Relaxed structures from a DFT study of HCOOH adsorbed on Si0.5Ge0.5(100)-(2×1), with one Cl on each dimer atom

They can include metastable forms and reference structures, such as a clean host or a free molecule. Learned potentials proposed many of the starting structures, and made any amorphous part.

A slab (CCl8Ge28H18O2Si28), relaxed in r2SCAN+rVV10 with the first 32 atoms held:
85
Lattice="11.0667 0 0 0 11.0667 0 0 0 28" pbc="T T F"
H 3.596 0.844 5.008
H 9.13 0.837 5.006
H 4.705 1.918 5.013
H 10.255 1.961 5.027
H 0.814 3.579 5.035
H 6.37 3.603 5.013
H 1.926 4.693 5.019
H 7.489 4.716 5.039
H 9.122 6.337 5.039
H 3.593 6.367 5
H 4.722 7.495 5.027
H 10.248 7.492 5.04
H 0.82 9.111 5.042
H 6.348 9.117 5.04
H 1.931 10.231 5.012
H 7.464 10.232 5.009
Ge 2.767 0 5.954
Ge 8.3 0 5.954
Si 0 2.767 5.954
Ge 5.533 2.767 5.954
Ge 2.767 5.533 5.954
Si 8.3 5.533 5.954
Si 0 8.3 5.954
Si 5.533 8.3 5.954
Si 1.383 1.383 7.337
Ge 6.917 1.383 7.337
Si 4.15 4.15 7.337
Ge 9.683 4.15 7.337
Si 1.383 6.917 7.337
Si 6.917 6.917 7.337
Ge 4.15 9.683 7.337
Ge 9.683 9.683 7.337
Si 2.731 2.802 8.669
Si 0.052 5.511 8.695
Ge 5.539 5.527 8.72
Ge 2.756 8.274 8.732
Si 8.256 8.308 8.678
Si 5.545 11.052 8.713
Ge 11.061 0.047 8.755
Ge 8.325 2.745 8.782
Ge 4.121 1.389 10.002
Ge 9.66 6.899 9.968
Si 1.397 9.698 10.04
Si 1.375 4.122 10.12
Si 6.933 4.158 10.077
Si 9.705 1.404 10.217
Ge 4.167 6.917 10.21
Ge 6.903 9.672 10.159
Ge 11.052 8.321 11.343
Ge 5.54 2.772 11.414
Si 8.29 5.549 11.36
Si 2.759 11.047 11.358
Ge 8.323 0.008 11.628
Si 0.033 2.769 11.555
Ge 2.744 5.479 11.6
Si 5.539 8.307 11.624
Si 1.425 1.286 12.801
Ge 9.653 4.233 12.842
Si 6.976 6.846 12.832
Si 4.097 9.769 12.828
Ge 1.294 6.961 12.891
Si 9.772 9.627 12.872
Ge 6.831 1.418 12.995
Ge 4.229 4.104 12.991
Ge 3.241 2.166 14.111
Si 10.553 6.044 14.124
Ge 8.821 7.783 14.068
Ge 2.244 8.868 14.068
Si 0.48 10.59 14.059
Si 4.994 0.413 14.162
Ge 7.796 3.342 14.167
Si 6.065 5.124 14.161
Cl 2.26 2.705 16.011
O 5.541 2.769 15.978
Cl 5.574 5.912 15.995
Cl 5.453 10.707 16.007
Cl 11.045 11.029 15.998
Cl 8.72 2.854 16.075
Cl 11.03 5.631 16.071
Cl 8.323 8.326 16.105
Cl 2.694 8.371 16.128
C 5.641 2.779 17.19
H 3.813 2.561 17.498
H 6.594 2.909 17.711
O 4.638 2.638 18.028

A slab (CCl8Ge28H18O2Si28), relaxed in r2SCAN+rVV10 with the first 32 atoms held:
85
Lattice="11.0667 0 0 0 11.0667 0 0 0 28" pbc="T T F"
H 3.596 0.844 5.008
H 9.13 0.837 5.006
H 4.705 1.918 5.013
H 10.255 1.961 5.027
H 0.814 3.579 5.035
H 6.37 3.603 5.013
H 1.926 4.693 5.019
H 7.489 4.716 5.039
H 9.122 6.337 5.039
H 3.593 6.367 5
H 4.722 7.495 5.027
H 10.248 7.492 5.04
H 0.82 9.111 5.042
H 6.348 9.117 5.04
H 1.931 10.231 5.012
H 7.464 10.232 5.009
Ge 2.767 0 5.954
Ge 8.3 0 5.954
Si 0 2.767 5.954
Ge 5.533 2.767 5.954
Ge 2.767 5.533 5.954
Si 8.3 5.533 5.954
Si 0 8.3 5.954
Si 5.533 8.3 5.954
Si 1.383 1.383 7.337
Ge 6.917 1.383 7.337
Si 4.15 4.15 7.337
Ge 9.683 4.15 7.337
Si 1.383 6.917 7.337
Si 6.917 6.917 7.337
Ge 4.15 9.683 7.337
Ge 9.683 9.683 7.337
Si 2.731 2.803 8.67
Si 0.053 5.511 8.695
Ge 5.538 5.528 8.72
Ge 2.756 8.274 8.732
Si 8.256 8.307 8.679
Si 5.544 11.053 8.713
Ge 11.061 0.047 8.755
Ge 8.324 2.746 8.781
Ge 4.12 1.39 10.003
Ge 9.662 6.9 9.968
Si 1.399 9.699 10.041
Si 1.374 4.123 10.122
Si 6.932 4.159 10.076
Si 9.704 1.404 10.216
Ge 4.165 6.916 10.211
Ge 6.902 9.671 10.158
Ge 11.053 8.322 11.344
Ge 5.537 2.778 11.413
Si 8.289 5.551 11.358
Si 2.76 11.048 11.36
Ge 8.323 0.007 11.626
Si 0.034 2.764 11.555
Ge 2.744 5.477 11.602
Si 5.537 8.308 11.624
Si 1.43 1.288 12.804
Ge 9.659 4.237 12.839
Si 6.976 6.847 12.83
Si 4.098 9.771 12.832
Ge 1.295 6.962 12.891
Si 9.772 9.628 12.872
Ge 6.822 1.412 12.988
Ge 4.22 4.097 12.997
Ge 3.23 2.171 14.138
Ge 7.786 3.347 14.137
Si 10.553 6.048 14.126
Ge 8.819 7.785 14.067
Ge 2.244 8.871 14.069
Si 0.479 10.594 14.058
Si 4.985 0.42 14.167
Si 6.054 5.13 14.157
Cl 2.268 2.704 16.016
O 5.448 2.796 15.979
Cl 5.6 5.922 15.997
Cl 5.481 10.72 16.006
Cl 11.039 11.03 15.996
Cl 8.73 2.852 16.067
Cl 11.026 5.632 16.073
Cl 8.328 8.329 16.106
Cl 2.699 8.374 16.128
C 5.328 2.82 17.19
H 7.155 3.003 17.527
H 4.362 2.734 17.698
O 6.319 2.955 18.042

A slab (CCl8Ge28H18O2Si28), relaxed in r2SCAN+rVV10 with the first 32 atoms held:
85
Lattice="11.0667 0 0 0 11.0667 0 0 0 28" pbc="T T F"
H 3.596 0.844 5.008
H 9.13 0.837 5.006
H 4.705 1.918 5.013
H 10.255 1.961 5.027
H 0.814 3.579 5.035
H 6.37 3.603 5.013
H 1.926 4.693 5.019
H 7.489 4.716 5.039
H 9.122 6.337 5.039
H 3.593 6.367 5
H 4.722 7.495 5.027
H 10.248 7.492 5.04
H 0.82 9.111 5.042
H 6.348 9.117 5.04
H 1.931 10.231 5.012
H 7.464 10.232 5.009
Ge 2.767 0 5.954
Ge 8.3 0 5.954
Si 0 2.767 5.954
Ge 5.533 2.767 5.954
Ge 2.767 5.533 5.954
Si 8.3 5.533 5.954
Si 0 8.3 5.954
Si 5.533 8.3 5.954
Si 1.383 1.383 7.337
Ge 6.917 1.383 7.337
Si 4.15 4.15 7.337
Ge 9.683 4.15 7.337
Si 1.383 6.917 7.337
Si 6.917 6.917 7.337
Ge 4.15 9.683 7.337
Ge 9.683 9.683 7.337
Si 2.725 2.805 8.667
Si 0.047 5.513 8.697
Ge 5.536 5.533 8.716
Ge 2.753 8.28 8.735
Si 8.258 8.301 8.681
Si 5.546 11.048 8.71
Ge 0.002 0.043 8.756
Ge 8.331 2.743 8.779
Ge 4.113 1.382 9.986
Ge 9.66 6.897 9.987
Si 1.366 4.126 10.121
Si 6.936 4.164 10.06
Si 1.4 9.701 10.059
Si 9.715 1.4 10.215
Ge 4.163 6.921 10.209
Ge 6.903 9.663 10.156
Ge 5.535 2.776 11.365
Si 8.28 5.54 11.374
Ge 11.055 8.32 11.365
Si 2.769 11.056 11.375
Si 0.035 2.765 11.565
Ge 2.729 5.491 11.591
Si 5.536 8.306 11.63
Ge 8.336 11.06 11.61
Si 1.434 1.295 12.824
Si 6.967 6.843 12.848
Si 4.101 9.767 12.847
Ge 6.83 1.415 12.919
Ge 4.219 4.097 12.935
Ge 9.652 4.226 12.859
Ge 1.296 6.963 12.92
Si 9.774 9.63 12.891
Si 5.015 0.445 14.124
Ge 3.268 2.18 14.114
Ge 7.763 3.318 14.13
Si 6.041 5.089 14.127
Si 10.551 6.03 14.147
Ge 8.818 7.777 14.078
Ge 2.245 8.881 14.096
Si 0.477 10.61 14.081
Cl 11.038 0.09 15.991
Cl 5.561 5.62 16.044
Cl 5.516 11.003 16.041
Cl 2.715 2.679 16.141
Cl 11.004 5.535 16.076
Cl 8.257 8.306 16.11
Cl 2.756 8.398 16.14
Cl 8.306 2.814 16.159
H 8.535 10.639 17.442
O 8.004 10.819 18.237
O 9.704 1.166 18.686
C 8.652 0.666 18.971
H 8.071 0.891 19.876

A slab (CCl8Ge28H18O2Si28), relaxed in r2SCAN+rVV10 with the first 32 atoms held:
85
Lattice="11.0667 0 0 0 11.0667 0 0 0 28" pbc="T T F"
H 3.596 0.844 5.008
H 9.13 0.837 5.006
H 4.705 1.918 5.013
H 10.255 1.961 5.027
H 0.814 3.579 5.035
H 6.37 3.603 5.013
H 1.926 4.693 5.019
H 7.489 4.716 5.039
H 9.122 6.337 5.039
H 3.593 6.367 5
H 4.722 7.495 5.027
H 10.248 7.492 5.04
H 0.82 9.111 5.042
H 6.348 9.117 5.04
H 1.931 10.231 5.012
H 7.464 10.232 5.009
Ge 2.767 0 5.954
Ge 8.3 0 5.954
Si 0 2.767 5.954
Ge 5.533 2.767 5.954
Ge 2.767 5.533 5.954
Si 8.3 5.533 5.954
Si 0 8.3 5.954
Si 5.533 8.3 5.954
Si 1.383 1.383 7.337
Ge 6.917 1.383 7.337
Si 4.15 4.15 7.337
Ge 9.683 4.15 7.337
Si 1.383 6.917 7.337
Si 6.917 6.917 7.337
Ge 4.15 9.683 7.337
Ge 9.683 9.683 7.337
Si 2.716 2.811 8.663
Si 0.042 5.518 8.704
Ge 5.539 5.516 8.702
Ge 2.74 8.304 8.736
Si 8.27 8.295 8.686
Si 5.554 11.039 8.704
Ge 0.003 0.037 8.768
Ge 8.331 2.748 8.78
Ge 4.11 1.377 9.955
Ge 9.668 6.904 10.017
Si 1.359 4.129 10.125
Si 6.943 4.17 10.068
Si 1.403 9.717 10.106
Si 9.703 1.396 10.212
Ge 4.147 6.903 10.15
Ge 6.918 9.658 10.154
Ge 5.528 2.754 11.328
Si 2.803 0.024 11.402
Si 8.279 5.544 11.405
Ge 11.063 8.319 11.425
Ge 8.324 0.008 11.63
Si 0.027 2.752 11.558
Ge 2.711 5.53 11.571
Si 5.549 8.233 11.554
Si 4.104 9.641 12.736
Si 1.47 1.353 12.848
Ge 4.272 4.162 12.825
Ge 6.76 1.408 12.915
Ge 9.639 4.194 12.872
Si 6.987 6.88 12.887
Si 9.785 9.673 12.931
Ge 1.266 6.918 13.006
Ge 7.726 3.293 14.121
Si 6.051 5.106 14.108
Ge 8.853 7.817 14.119
Ge 2.269 8.855 14.09
Si 0.542 10.632 14.077
Si 5.304 11.015 14.145
Ge 2.91 2.753 14.212
Si 10.462 5.997 14.196
O 4.053 0.505 15.038
Cl 1.791 4.22 15.324
Cl 6.563 10.076 15.43
C 3.851 1.761 15.672
H 4.806 2.242 15.915
Cl 0.139 0.15 16.024
Cl 5.504 5.571 16.029
Cl 2.848 8.448 16.134
Cl 8.118 2.704 16.171
Cl 10.385 5.561 16.2
Cl 8.712 8.223 16.253
H 2.307 1.203 16.682
O 3.168 1.618 16.844
